Relaxed structures: P21/c LaTaO4(100) on R-3c LaAlO3(10-14)

1 cell of LaTaO4(100) on 1 of LaAlO3(10-14), with [010] along [1-210]; the film is strained by −3.1% and −3.8% in the plane and +3.5% along its normal. The learned potential PET-MAD placed the film on the substrate, for up to three pairs of terminations. DFT then relaxed up to 6 Å on each side of the interface, with the rest of the substrate held and the rest of the film rigid, and the same atoms of each slab alone.

The interface (14 Al, 26 La, 90 O and 12 Ta atoms), relaxed in r2SCAN+rVV10:
142
Lattice="5.3496 0 0 0 7.5583 0 0 0 56" pbc="T T F"
O 1.676 3.75 7.503
O 3.669 7.53 7.505
O 0.037 1.844 8.477
La 2.666 1.843 8.453
La 2.683 5.625 8.453
O 5.315 5.625 8.475
Al 0.211 3.741 8.594
Al 5.137 7.52 8.595
O 3.907 3.704 9.604
O 1.441 7.483 9.609
O 4.159 0.001 10.105
O 1.188 3.781 10.103
La 0.007 1.851 11.208
O 2.598 1.855 11.181
Al 2.676 3.744 11.186
O 2.753 5.633 11.182
La 5.341 5.63 11.208
Al 2.672 7.523 11.187
O 4.128 3.674 12.4
O 1.222 7.453 12.401
O 3.88 0.045 12.668
O 1.469 3.824 12.668
O 0.15 1.861 13.862
La 2.675 1.861 13.862
Al 0 3.75 13.862
La 2.675 5.64 13.862
O 5.199 5.64 13.862
Al 0 7.53 13.862
O 3.937 3.647 15.122
O 1.413 7.427 15.122
O 4.087 0.081 15.272
O 1.262 3.861 15.272
La 0 1.868 16.532
O 2.524 1.868 16.532
Al 2.675 3.758 16.532
La 0 5.647 16.532
O 2.825 5.647 16.532
Al 2.675 7.537 16.532
O 4.087 3.655 17.792
O 1.262 7.434 17.792
O 3.937 0.089 17.942
O 1.413 3.868 17.942
O 0.15 1.875 19.201
La 2.675 1.875 19.201
Al 0 3.765 19.201
La 2.675 5.654 19.201
O 5.199 5.654 19.201
Al 0 7.544 19.201
O 3.872 3.69 20.386
O 1.477 7.469 20.387
O 4.14 0.065 20.703
O 1.209 3.844 20.703
La 0.019 1.887 21.822
La 5.33 5.666 21.823
O 2.58 1.886 21.889
Al 2.694 3.773 21.918
O 2.768 5.666 21.888
Al 2.654 7.551 21.919
O 4.223 3.724 22.919
O 1.125 7.503 22.92
O 3.779 0.066 23.595
O 1.568 3.845 23.594
Al 0.118 0.001 24.349
Al 5.228 3.78 24.349
O 0.097 1.903 24.525
O 5.251 5.681 24.525
La 2.687 1.84 24.914
La 2.657 5.62 24.916
O 3.929 3.724 25.612
O 1.415 7.504 25.614
O 3.835 1.297 27.204
O 1.506 5.076 27.204
La 5.14 3.487 27.63
La 0.2 7.266 27.631
O 1.371 1.835 27.692
O 3.969 5.614 27.69
Ta 2.78 1.475 28.913
Ta 2.561 5.254 28.912
O 3.211 3.399 28.996
O 2.13 7.178 28.996
O 4.545 0.926 29.707
O 0.796 4.706 29.706
O 1.846 1.764 30.64
O 3.496 5.543 30.638
Ta 0.11 1.181 31.43
O 4.814 3.045 31.408
Ta 5.231 4.961 31.429
O 0.527 6.824 31.408
O 4.073 0.916 32.749
O 1.269 4.694 32.748
La 2.807 2.958 32.892
La 2.534 6.738 32.892
O 1.235 1.245 33.096
O 4.106 5.026 33.095
O 3.911 2.838 34.991
O 1.429 6.616 34.991
La 0.131 1.125 35.198
La 5.208 4.905 35.198
O 1.398 3.168 35.341
O 3.941 6.947 35.337
O 2.129 1.053 36.674
Ta 2.772 2.932 36.665
O 3.212 4.832 36.674
Ta 2.568 6.71 36.664
O 4.495 2.321 37.466
O 0.846 6.098 37.465
O 1.821 3.222 38.354
O 3.521 7.002 38.351
O 0.534 0.713 39.146
O 4.806 4.492 39.145
Ta 0.096 2.616 39.155
Ta 5.244 6.395 39.155
O 4.073 2.378 40.48
O 1.269 6.157 40.479
La 2.534 0.642 40.624
La 2.807 4.421 40.624
O 1.235 2.708 40.828
O 4.106 6.489 40.826
O 1.429 0.521 42.722
O 3.911 4.301 42.722
La 0.131 2.588 42.929
La 5.208 6.367 42.929
O 3.941 0.852 43.069
O 1.398 4.631 43.073
Ta 2.552 0.582 44.388
O 2.117 2.498 44.403
Ta 2.789 4.362 44.388
O 3.223 6.278 44.402
O 4.509 3.707 45.165
O 0.833 7.485 45.166
O 3.505 0.9 46.083
O 1.839 4.681 46.085
O 0.566 2.044 46.828
O 4.777 5.823 46.828
Ta 5.221 0.162 46.903
Ta 0.122 3.941 46.902
O 4.002 3.662 48.083
O 1.339 7.441 48.084
La 2.521 1.915 48.182
La 2.822 5.695 48.18
O 4.094 0.235 48.517
O 1.247 4.014 48.517

The strained slab of P21/c LaTaO4(100) alone (12 La, 48 O and 12 Ta atoms), relaxed in r2SCAN+rVV10:
72
Lattice="5.3496 0 0 0 7.5583 0 0 0 34.56" pbc="T T F"
O 3.921 1.523 6.665
O 1.41 5.303 6.665
La 5.193 3.618 7.008
La 0.138 7.397 7.014
O 1.334 1.875 7.082
O 3.996 5.654 7.079
Ta 2.797 1.599 8.282
Ta 2.535 5.377 8.281
O 3.231 3.496 8.361
O 2.104 7.275 8.36
O 4.506 0.879 9.105
O 0.826 4.657 9.103
O 1.828 1.832 10.014
O 3.505 5.61 10.013
Ta 0.11 1.187 10.805
O 4.786 3.047 10.769
Ta 5.223 4.966 10.805
O 0.547 6.826 10.769
O 4.069 0.914 12.12
O 1.264 4.693 12.119
La 2.802 2.957 12.264
La 2.53 6.737 12.264
O 1.231 1.244 12.467
O 4.102 5.024 12.466
O 3.907 2.837 14.362
O 1.425 6.615 14.362
La 0.127 1.124 14.569
La 5.204 4.903 14.569
O 1.394 3.167 14.713
O 3.937 6.946 14.708
O 2.125 1.052 16.046
Ta 2.767 2.93 16.036
O 3.208 4.831 16.046
Ta 2.563 6.708 16.035
O 4.491 2.319 16.837
O 0.841 6.096 16.837
O 1.817 3.221 17.725
O 3.516 7 17.723
O 0.53 0.712 18.517
Ta 0.092 2.615 18.526
O 4.802 4.49 18.517
Ta 5.24 6.394 18.526
O 4.069 2.377 19.851
O 1.264 6.155 19.85
La 2.53 0.641 19.995
La 2.802 4.419 19.995
O 1.231 2.706 20.199
O 4.102 6.487 20.198
O 1.425 0.519 22.093
O 3.907 4.299 22.093
La 0.127 2.586 22.301
La 5.204 6.366 22.3
O 3.937 0.85 22.44
O 1.394 4.629 22.444
Ta 2.548 0.581 23.759
O 2.113 2.497 23.775
Ta 2.785 4.36 23.759
O 3.219 6.277 23.773
O 4.505 3.705 24.536
O 0.829 7.484 24.538
O 3.501 0.899 25.454
O 1.835 4.679 25.456
O 0.561 2.043 26.199
O 4.773 5.822 26.2
Ta 5.217 0.161 26.274
Ta 0.118 3.94 26.273
O 3.998 3.661 27.454
O 1.335 7.439 27.456
La 2.517 1.914 27.553
La 2.818 5.694 27.551
O 4.09 0.234 27.888
O 1.242 4.012 27.888

The interface (14 Al, 26 La, 90 O and 12 Ta atoms), relaxed in r2SCAN+rVV10:
142
Lattice="5.3496 0 0 0 7.5583 0 0 0 56" pbc="T T F"
O 3.652 3.746 7.493
O 1.693 7.523 7.49
O 0.055 1.879 8.454
La 2.665 1.887 8.457
La 2.684 5.663 8.457
O 5.296 5.656 8.455
Al 5.129 3.759 8.578
Al 0.22 7.539 8.577
O 3.93 0.034 9.635
O 1.417 3.813 9.64
O 4.14 3.696 10.067
O 1.208 7.476 10.066
La 0.002 1.863 11.205
O 2.571 1.865 11.184
Al 2.689 3.753 11.189
O 2.78 5.645 11.182
La 5.347 5.641 11.206
Al 2.66 7.532 11.188
O 4.055 0.058 12.479
O 1.296 3.838 12.481
O 3.959 3.661 12.589
O 1.392 7.439 12.59
O 0.15 1.861 13.864
La 2.675 1.861 13.864
Al 0 3.75 13.864
La 2.675 5.64 13.864
O 5.199 5.64 13.864
Al 0 7.53 13.864
O 3.937 3.647 15.124
O 1.413 7.427 15.124
O 4.087 0.081 15.274
O 1.262 3.861 15.274
La 0 1.868 16.534
O 2.524 1.868 16.534
Al 2.675 3.758 16.534
La 0 5.647 16.534
O 2.825 5.647 16.534
Al 2.675 7.537 16.534
O 4.087 3.655 17.794
O 1.262 7.434 17.794
O 3.937 0.089 17.944
O 1.413 3.868 17.944
O 0.15 1.875 19.203
La 2.675 1.875 19.203
Al 0 3.765 19.203
La 2.675 5.654 19.203
O 5.199 5.654 19.203
Al 0 7.544 19.203
O 3.942 0.081 20.463
O 1.407 3.853 20.464
O 4.077 3.673 20.633
O 1.272 7.456 20.634
La 0.017 1.874 21.823
La 5.333 5.652 21.825
O 2.558 1.865 21.892
Al 2.64 3.763 21.918
O 2.794 5.645 21.874
Al 2.712 7.538 21.918
O 4.209 0.043 22.957
O 1.147 3.831 22.96
O 3.807 3.674 23.565
O 1.548 7.443 23.569
Al 0.126 3.754 24.365
Al 5.226 7.529 24.364
O 0.118 1.847 24.544
O 5.233 5.626 24.559
La 2.693 1.917 24.905
La 2.658 5.697 24.936
O 3.922 0.043 25.627
O 1.427 3.811 25.632
O 3.837 2.472 27.207
O 1.509 6.249 27.205
La 5.146 0.283 27.636
La 0.203 4.062 27.641
O 1.369 1.937 27.707
O 3.972 5.715 27.693
Ta 2.785 2.293 28.918
Ta 2.567 6.072 28.919
O 3.218 0.371 29.002
O 2.136 4.151 29.003
O 4.55 2.845 29.714
O 0.802 6.622 29.71
O 1.853 2.007 30.646
O 3.502 5.787 30.642
O 4.819 0.726 31.412
Ta 0.117 2.591 31.435
O 0.536 4.506 31.412
Ta 5.239 6.37 31.435
O 4.08 2.856 32.754
O 1.276 6.635 32.752
La 2.814 0.813 32.897
La 2.541 4.592 32.897
O 1.242 2.526 33.101
O 4.113 6.304 33.1
O 3.918 0.933 34.996
O 1.437 4.714 34.996
La 0.138 2.646 35.203
La 5.216 6.425 35.203
O 1.405 0.603 35.346
O 3.948 4.383 35.342
Ta 2.779 0.84 36.67
O 2.136 2.718 36.679
Ta 2.575 4.62 36.669
O 3.219 6.497 36.679
O 4.503 1.451 37.471
O 0.853 5.232 37.47
O 1.828 0.549 38.359
O 3.528 4.328 38.356
Ta 0.104 1.156 39.16
O 0.541 3.058 39.151
Ta 5.252 4.935 39.16
O 4.814 6.838 39.15
O 4.08 1.393 40.485
O 1.276 5.173 40.484
La 2.541 3.129 40.629
La 2.814 6.909 40.629
O 1.242 1.064 40.833
O 4.113 4.841 40.831
O 1.437 3.251 42.727
O 3.918 7.029 42.727
La 0.138 1.184 42.934
La 5.216 4.963 42.934
O 3.948 2.92 43.074
O 1.405 6.699 43.078
O 2.124 1.273 44.408
Ta 2.56 3.189 44.393
O 3.231 5.051 44.407
Ta 2.796 6.968 44.393
O 4.516 0.065 45.17
O 0.84 3.845 45.171
O 3.512 2.871 46.088
O 1.847 6.649 46.09
O 0.573 1.727 46.833
O 4.785 5.507 46.833
Ta 5.228 3.609 46.908
Ta 0.13 7.388 46.907
O 4.01 0.109 48.088
O 1.347 3.889 48.089
La 2.528 1.856 48.187
La 2.83 5.635 48.185
O 4.101 3.536 48.522
O 1.254 7.316 48.522

The interface (14 Al, 26 La, 90 O and 12 Ta atoms), relaxed in r2SCAN+rVV10:
142
Lattice="5.3496 0 0 0 7.5583 0 0 0 56" pbc="T T F"
O 4.331 3.742 7.363
O 4.316 7.544 7.406
O 2.484 1.871 8.271
O 2.603 5.635 8.33
La 5.268 5.641 8.328
La 5.292 1.87 8.364
Al 2.841 3.738 8.453
Al 2.821 7.549 8.475
O 1.307 3.794 9.628
O 1.249 7.492 9.552
O 3.873 0.053 9.946
O 3.935 3.668 9.879
O 5.26 5.645 11.05
O 0.126 1.863 11.088
La 2.646 1.879 11.114
Al 5.344 3.751 11.069
La 2.647 5.626 11.067
Al 0.007 7.535 11.068
O 1.434 7.44 12.31
O 4.011 3.67 12.423
O 1.331 3.849 12.413
O 4.123 0.06 12.531
La 0 1.868 13.744
O 2.524 1.868 13.744
Al 2.675 3.758 13.744
La 0 5.647 13.744
O 2.825 5.647 13.744
Al 2.675 7.537 13.744
O 4.087 3.655 15.004
O 1.262 7.434 15.004
O 3.937 0.089 15.154
O 1.413 3.868 15.154
O 0.15 1.875 16.414
La 2.675 1.875 16.414
Al 0 3.765 16.414
La 2.675 5.654 16.414
O 5.199 5.654 16.414
Al 0 7.544 16.414
O 3.937 3.662 17.674
O 1.413 7.441 17.674
O 4.087 0.096 17.824
O 1.262 3.875 17.824
La 0 1.882 19.083
O 2.524 1.882 19.083
Al 2.675 3.772 19.083
La 0 5.662 19.083
O 2.825 5.662 19.083
Al 2.675 7.551 19.083
O 4.124 3.646 20.3
O 4.031 0.124 20.39
O 1.355 7.47 20.458
O 1.445 3.86 20.552
La 2.666 1.88 21.67
O 5.208 5.663 21.671
O 0.158 1.889 21.828
Al 5.339 3.805 21.789
La 2.65 5.677 21.78
Al 5.324 7.526 21.779
O 3.885 0.088 22.917
O 3.832 3.692 22.869
O 1.184 7.403 23.315
O 1.136 3.932 23.381
Al 2.764 0.007 24.279
O 2.417 1.888 24.348
Al 2.76 3.769 24.29
La 5.304 1.882 24.434
O 2.708 5.665 24.491
La 5.292 5.68 24.915
O 4.095 0.107 25.5
O 4.149 3.672 25.483
O 5.178 5.766 27.312
O 2.246 2.007 27.451
O 5.055 1.725 27.791
O 2.329 5.498 27.787
La 3.581 7.538 27.826
La 3.798 3.731 27.867
Ta 1.126 1.937 29.034
O 1.503 0.023 29.127
O 0.517 3.811 29.135
Ta 0.936 5.708 29.052
O 4.513 6.262 29.836
O 2.849 2.538 29.917
O 0.175 1.632 30.781
O 1.881 5.43 30.757
O 3.168 0.368 31.542
Ta 3.825 2.24 31.576
O 4.257 4.16 31.556
Ta 3.605 6.021 31.579
O 2.441 2.505 32.898
O 4.986 6.285 32.897
La 1.174 0.463 33.042
La 0.902 4.241 33.042
O 4.952 2.176 33.246
O 2.474 5.953 33.244
O 2.279 0.583 35.14
O 5.147 4.363 35.14
La 3.848 2.296 35.347
La 3.576 6.075 35.347
O 5.115 0.253 35.491
O 2.308 4.032 35.487
Ta 1.139 0.489 36.814
O 0.497 2.368 36.824
Ta 0.935 4.27 36.813
O 1.58 6.147 36.824
O 2.863 1.1 37.615
O 4.563 4.882 37.615
O 0.189 0.199 38.503
O 1.888 3.978 38.501
Ta 3.813 0.805 39.304
O 4.251 2.708 39.295
Ta 3.612 4.584 39.304
O 3.174 6.488 39.295
O 2.441 1.043 40.629
O 4.986 4.822 40.628
La 0.902 2.779 40.773
La 1.174 6.558 40.773
O 4.952 0.713 40.977
O 2.474 4.491 40.976
O 5.147 2.901 42.871
O 2.279 6.679 42.871
La 3.848 0.833 43.079
La 3.576 4.612 43.078
O 2.308 2.57 43.218
O 5.115 6.348 43.222
Ta 0.92 2.839 44.537
Ta 1.157 6.618 44.537
O 0.485 0.922 44.553
O 1.591 4.701 44.551
O 4.55 3.494 45.316
O 2.877 7.272 45.315
O 1.873 2.521 46.233
O 0.207 6.299 46.234
O 4.283 1.377 46.978
O 3.145 5.156 46.978
Ta 3.589 3.259 47.052
Ta 3.84 7.038 47.051
O 5.056 3.539 48.234
O 2.37 7.317 48.233
La 0.889 1.506 48.331
La 1.19 5.284 48.329
O 2.462 3.186 48.666
O 4.964 6.965 48.666
